Relaxed surfaces of InTl2AlP4 (I-4)

Miller indices refer to the conventional cell with roughly a = 5.8 Å, c = 11.7 Å. A slab's termination, or an adsorbate's site, needn't be the most stable one. Unless it was free, the lattice is the bulk crystal's, which may come from another functional.

A (101) slab (6 Al, 6 In, 24 P and 12 Tl atoms), relaxed in r2SCAN+rVV10 with the first 22 atoms held:
48
Lattice="5.8376 0 0 0 13.0265 0 0 0 30.0559" pbc="T T F"
Tl 2.919 2.603 11.667
Tl 0 9.116 11.667
P 4.504 0.669 12.419
P 1.585 7.182 12.419
Tl 0 5.205 12.972
Tl 2.919 11.719 12.972
P 1.38 3.137 13.708
P 4.299 9.65 13.708
Al 0 1.295 14.276
Al 2.919 7.808 14.276
P 4.253 5.945 14.886
P 1.334 12.458 14.886
In 2.919 3.897 15.581
In 0 10.411 15.581
P 4.457 1.941 16.092
P 1.539 8.455 16.092
Tl 0 6.5 16.886
Tl 2.919 13.013 16.886
P 1.585 4.566 17.637
P 4.504 11.079 17.637
Tl 0 2.589 18.19
Tl 2.919 9.103 18.19
Tl 5.404 6.839 7.05
P 3.701 4.09 7.527
Tl 3.248 1.6 8.25
P 4.398 12.298 8.238
P 1.935 5.287 8.315
Al 5.79 4.01 9.11
Al 3.313 10.61 9.434
P 4.418 8.552 9.484
P 1.151 2.057 9.71
In 2.936 6.601 10.322
In 5.78 12.966 10.3
P 4.469 4.641 10.948
P 1.531 11.064 10.858
P 1.39 0.456 18.818
P 4.285 7.018 18.962
Al 0.039 11.665 19.503
Al 2.875 5.189 19.559
P 4.1 3.255 20.075
P 1.441 9.883 20.265
In 0.383 7.596 20.466
In 2.86 1.124 20.763
P 4.958 12.737 21.472
Tl 0.381 3.503 21.584
P 1.712 5.747 21.558
P 0.663 0.996 22.435
Tl 2.486 11.302 22.773

A (100) slab (4 Al, 4 In, 16 P and 8 Tl atoms), relaxed in r2SCAN+rVV10:
32
Lattice="5.8376 0 0 0 11.6453 0 0 0 26.2336" pbc="T T F"
P 2.22 0.595 7.228
P 3.754 10.653 7.449
Tl 0.809 6.726 8.471
In 0.072 11.57 8.625
Tl 2.625 2.401 9.029
Al 3.152 9.224 9.19
P 4.26 7.326 9.973
P 1.304 4.331 10.121
P 4.687 1.467 10.309
P 1.298 10.033 10.26
In 2.898 5.765 11.533
Al 0.096 2.957 11.632
Tl 2.942 11.617 11.641
Tl 5.666 8.562 11.827
P 4.504 4.32 12.913
P 1.327 1.453 13.037
P 1.591 7.275 13.196
P 4.252 10.143 13.321
Tl 3.09 2.74 14.407
Tl 5.814 5.795 14.593
Al 2.823 8.78 14.602
In 0.02 11.587 14.7
P 4.069 7.29 15.925
P 1.62 4.21 15.974
P 1.614 10.154 16.113
P 4.496 1.504 16.261
Al 5.604 3.402 17.044
Tl 0.294 8.223 17.204
In 2.847 5.747 17.609
Tl 2.11 0.903 17.763
P 5.002 4.83 18.784
P 0.699 6.418 19.005

A (101) slab (3 Al, 3 In, 12 P and 6 Tl atoms), relaxed in r2SCAN+rVV10 with the first 10 atoms held:
24
Lattice="5.8376 0 0 -2.9188 6.5133 0 0 0 29.3042" pbc="T T F"
Tl 2.919 2.603 11.667
P 4.504 0.669 12.419
Tl 0 5.205 12.972
P 1.38 3.137 13.708
Al 0 1.295 14.276
P -1.585 5.945 14.886
In 2.919 3.897 15.581
P 4.457 1.941 16.092
Tl 0 6.5 16.886
P 1.585 4.566 17.637
P 3.665 4.183 7.445
Tl 3.376 1.45 7.945
P 1.975 5.17 8.38
Al -0.117 3.947 8.967
P 1.206 2.025 9.599
In -2.882 6.45 10.398
P -1.288 4.56 10.914
Tl -0.051 2.636 18.219
P 1.347 0.508 18.9
Al 2.899 5.174 19.56
P 4.251 3.321 20.224
In 3.253 1.003 20.469
P 1.822 5.861 21.531
Tl 0.832 3.233 21.743

A (110) slab (3 Al, 3 In, 12 P and 6 Tl atoms), relaxed in r2SCAN+rVV10 with the first 8 atoms held:
24
Lattice="7.1374 0 0 -2.3629 6.7349 0 0 0 24.8971" pbc="T T F"
P 4.839 4.199 11.328
In 0 0 11.473
Tl 2.387 3.367 11.473
P 2.414 0.778 11.617
Al 3.569 0 13.537
P 5.814 0.761 13.504
Tl -1.181 3.367 13.537
P 1.232 4.364 13.569
P 2.581 0.752 7.007
P 4.948 4.021 7.279
Tl -2.022 6.526 7.745
In 2.67 3.121 7.782
Tl 3.546 0.032 9.349
Al 5.914 3.384 9.342
P 5.962 1.007 9.441
P 1.034 4.155 9.374
P 2.431 0.848 15.428
Tl 7.117 0.052 15.688
In 2.34 3.373 15.68
P 4.765 4.176 15.737
Al -0.882 3.151 17.2
Tl 1.536 6.508 17.298
P 6.111 0.945 17.944
P 1.174 4.014 17.876

A (102) slab (5 Al, 5 In, 20 P and 10 Tl atoms), relaxed in r2SCAN+rVV10 with the first 8 atoms held:
40
Lattice="5.8376 0 0 0 16.4901 0 0 0 22.8798" pbc="T T F"
P 1.539 6.207 11.323
P 1.334 10.386 11.445
Tl 0 4.101 11.456
In 0 8.224 11.456
Al 0 12.346 11.456
P 1.38 14.274 11.5
Tl 0 16.469 11.456
P 1.585 2.029 11.557
P 1.608 10.368 6.978
P 1.531 14.568 7.084
P 1.532 1.872 7.156
P 1.795 6.153 7.228
Tl 0.385 8.237 7.746
In 0.387 12.43 7.719
Tl 0.39 4.082 7.759
Al 0.393 16.457 7.815
P 4.428 0.023 9.28
In 2.881 2.044 9.324
Al 2.884 6.164 9.334
Tl 2.86 10.298 9.294
Tl 2.885 14.411 9.333
P 4.227 4.204 9.388
P 4.26 8.102 9.437
P 4.465 12.343 9.51
P 4.424 12.381 13.38
P 4.206 0.076 13.504
Al 2.877 2.046 13.581
P 4.276 3.967 13.552
Tl 2.87 6.151 13.599
P 4.469 8.202 13.596
Tl 2.89 10.281 13.58
In 2.871 14.393 13.604
In 0.377 4.122 15.14
Al 0.39 8.194 15.114
Tl 0.378 16.488 15.14
Tl 0.403 12.259 15.218
P 1.758 2.102 15.663
P 1.473 6.271 15.815
P 1.565 10.064 15.845
P 1.66 14.388 15.877
